Relaxed structures from a DFT study of interstitial H in HfO2 (Pca21)

They can include metastable forms and reference structures, such as a clean host or a free molecule. Learned potentials proposed many of the starting structures, and made any amorphous part.

A periodic cell (HHf48O96, charge -1), relaxed in r2SCAN:
145
Lattice="-5.2462 -10.0603 5.0588 -5.2462 5.0301 -10.1176 5.2462 -5.0301 -10.1176" pbc="T T T"
Hf -0.191 -1.136 -17.795
O -1.418 -4.852 -16.436
O -1.405 0.195 -16.432
O -3.322 -2.878 -15.859
O -0.694 -2.168 -15.892
Hf -2.456 -6.219 -15.17
Hf 0.165 -3.844 -15.186
Hf -2.436 -1.176 -15.187
O -3.837 -5.229 -13.908
O -1.215 -4.831 -13.913
O -3.826 -0.206 -13.909
O -1.217 0.196 -13.906
O -1.911 -7.189 -13.356
O 0.705 -2.871 -13.352
O -1.918 -2.167 -13.354
O -4.545 -7.879 -13.343
O -4.547 -2.881 -13.343
Hf -2.79 -3.863 -12.653
Hf -2.801 1.172 -12.657
Hf -2.778 -8.866 -12.623
Hf -5.421 -6.204 -12.643
Hf -0.151 -6.188 -12.646
Hf 2.452 -3.877 -12.645
Hf -0.171 -1.179 -12.643
O -4.027 -10.262 -11.399
O -1.406 -9.859 -11.371
O -4.02 -5.231 -11.375
O 1.232 -5.214 -11.403
O 3.882 -4.889 -11.383
O -1.401 -4.832 -11.38
O -4.053 -0.17 -11.38
O -1.42 0.196 -11.385
O -3.323 -7.899 -10.806
O -5.936 -7.191 -10.81
O -0.709 -7.188 -10.824
O -3.322 -2.864 -10.832
O 1.934 -2.871 -10.826
O -5.945 -2.198 -10.802
O -0.692 -2.166 -10.823
O -3.37 2.189 -10.817
Hf -2.46 -11.234 -10.123
Hf -5.082 -8.908 -10.129
Hf 0.157 -8.88 -10.096
Hf -2.451 -6.199 -10.113
Hf -5.075 -3.871 -10.113
Hf 0.184 -3.884 -10.129
Hf -2.455 -1.176 -10.121
Hf -5.091 1.182 -10.12
Hf 2.932 -6.223 -10.04
H -5.611 3.732 -9.602
O -3.847 -10.26 -8.857
O 1.387 -5.253 -8.867
O -3.85 -0.213 -8.865
O -1.224 0.203 -8.867
O -1.233 -9.873 -8.84
O -3.841 -5.235 -8.836
O -6.463 -4.839 -8.843
O -1.225 -4.829 -8.85
O 3.917 -4.603 -8.785
O -6.483 0.211 -8.846
O -1.931 -12.229 -8.288
O -4.554 -7.903 -8.286
O -7.168 -7.19 -8.285
O -1.928 -7.195 -8.296
O -4.553 -2.872 -8.298
O 0.69 -2.86 -8.322
O -7.176 -2.171 -8.272
O -1.934 -2.157 -8.303
O -4.551 2.125 -8.266
O 0.665 -7.928 -8.243
O 3.265 -7.168 -8.21
Hf -0.185 -11.247 -7.577
Hf -2.799 -8.888 -7.586
Hf 2.43 -8.91 -7.564
Hf -5.415 -6.203 -7.579
Hf -0.171 -6.202 -7.588
Hf -8.047 -3.873 -7.579
Hf -2.797 -3.856 -7.586
Hf 2.418 -3.834 -7.58
Hf -5.421 -1.174 -7.591
Hf -0.171 -1.166 -7.609
Hf -2.801 1.186 -7.603
O -4.034 -10.251 -6.325
O 1.208 -10.265 -6.31
O -1.413 -9.874 -6.313
O -9.281 -5.27 -6.34
O -4.034 -5.224 -6.297
O 1.211 -5.22 -6.324
O -6.651 -4.83 -6.31
O -1.417 -4.835 -6.312
O -4.041 -0.183 -6.343
O -1.393 0.213 -6.347
O -3.322 -7.883 -5.765
O -5.961 -7.198 -5.767
O -0.697 -7.186 -5.753
O -8.581 -2.883 -5.766
O 1.925 -2.862 -5.754
O -3.334 -2.847 -5.805
O -5.937 -2.165 -5.75
O -0.694 -2.164 -5.816
O -3.304 2.15 -5.756
O -0.702 -12.249 -5.749
Hf -5.074 -8.882 -5.063
Hf 0.165 -8.882 -5.054
Hf -7.69 -6.192 -5.052
Hf 0.165 -3.856 -5.061
Hf -2.463 -1.152 -5.117
Hf 0.166 -13.969 -5.047
Hf -2.45 -11.243 -5.045
Hf -2.454 -6.186 -5.028
Hf -5.043 -3.845 -5.021
O -3.851 -10.238 -3.808
O -1.214 -9.852 -3.793
O -9.034 -5.159 -3.784
O -6.429 -4.834 -3.781
O -1.177 -4.831 -3.764
O -3.836 -0.192 -3.815
O -1.225 0.211 -3.812
O -3.784 -5.18 -3.75
O -1.931 -2.16 -3.4
O 0.74 -2.847 -3.304
O -1.972 -12.139 -3.176
O -4.542 -7.877 -3.249
O -7.169 -7.179 -3.232
O -1.916 -7.209 -3.239
O -4.517 -2.851 -3.197
Hf -0.187 -1.189 -2.598
Hf -2.79 -8.899 -2.537
Hf -5.384 -6.176 -2.516
Hf -0.174 -6.22 -2.515
Hf -2.701 -3.76 -2.422
O -4.028 -10.257 -1.28
O -1.405 -9.861 -1.256
O -4.041 -5.198 -1.233
O -1.445 -4.966 -1.248
O -0.92 -2.496 -1.126
O -3.331 -7.9 -0.726
O -5.937 -7.181 -0.703
O -3.351 -2.841 -0.62
Hf -2.449 -11.237 -0.001
Hf -5.078 -8.885 -0.015
Hf -2.479 -6.228 0.022
O -3.839 -10.245 1.243
O -3.858 -5.242 1.287
O -4.548 -7.9 1.815
